Relaxed surfaces of Pt (Fm-3m)

Miller indices refer to the conventional cell with roughly a = 3.9 Å. A slab's termination, or an adsorbate's site, needn't be the most stable one. Unless it was free, the lattice is the bulk crystal's, which may come from another functional.

A (111) slab with S added as an adsorbate (Pt28S), relaxed in r2SCAN with the first 14 atoms held:
29
Lattice="-1.393 7.2383 0 -6.9651 2.4128 0 0 0 21.0444" pbc="T T F"
Pt 0 0 5.853
Pt -4.179 2.413 5.853
Pt -1.393 2.413 5.853
Pt -5.572 4.826 5.853
Pt -2.786 4.826 5.853
Pt -6.965 7.238 5.853
Pt -4.179 7.238 5.853
Pt -2.786 1.609 8.145
Pt -6.965 4.021 8.145
Pt -4.179 4.021 8.145
Pt -1.393 4.021 8.145
Pt -5.572 6.434 8.145
Pt -2.786 6.434 8.145
Pt -6.965 8.847 8.145
Pt -1.397 0.803 10.413
Pt -5.605 3.184 10.421
Pt -2.799 3.262 10.421
Pt -6.965 5.63 10.369
Pt -4.176 5.627 10.413
Pt -1.392 5.634 10.413
Pt -5.527 8.031 10.421
Pt -4.179 2.413 12.689
Pt -1.381 2.421 12.656
Pt -5.585 4.832 12.656
Pt -6.964 7.224 12.656
Pt -6.871 2.468 12.788
Pt -2.786 4.716 12.788
Pt -4.274 7.293 12.788
S -2.786 6.434 14.237

A (111) slab with S added as an adsorbate (Pt28S), relaxed in r2SCAN with the first 14 atoms held:
29
Lattice="-1.393 7.2383 0 -6.9651 2.4128 0 0 0 21.0444" pbc="T T F"
Pt 0 0 5.853
Pt -4.179 2.413 5.853
Pt -1.393 2.413 5.853
Pt -5.572 4.826 5.853
Pt -2.786 4.826 5.853
Pt -6.965 7.238 5.853
Pt -4.179 7.238 5.853
Pt -2.786 1.609 8.145
Pt -6.965 4.021 8.145
Pt -4.179 4.021 8.145
Pt -1.393 4.021 8.145
Pt -5.572 6.434 8.145
Pt -2.786 6.434 8.145
Pt -6.965 8.847 8.145
Pt -1.393 0.804 10.413
Pt -5.578 3.206 10.4
Pt -2.774 3.217 10.4
Pt -6.994 5.624 10.413
Pt -4.185 5.641 10.4
Pt -1.383 5.658 10.413
Pt -5.553 8.02 10.413
Pt -4.194 2.435 12.667
Pt -5.545 4.828 12.667
Pt -2.798 4.801 12.667
Pt -6.965 7.238 12.689
Pt -1.382 2.485 12.794
Pt -4.247 7.212 12.794
Pt -8.301 9.605 12.794
S -1.393 0.804 14.286
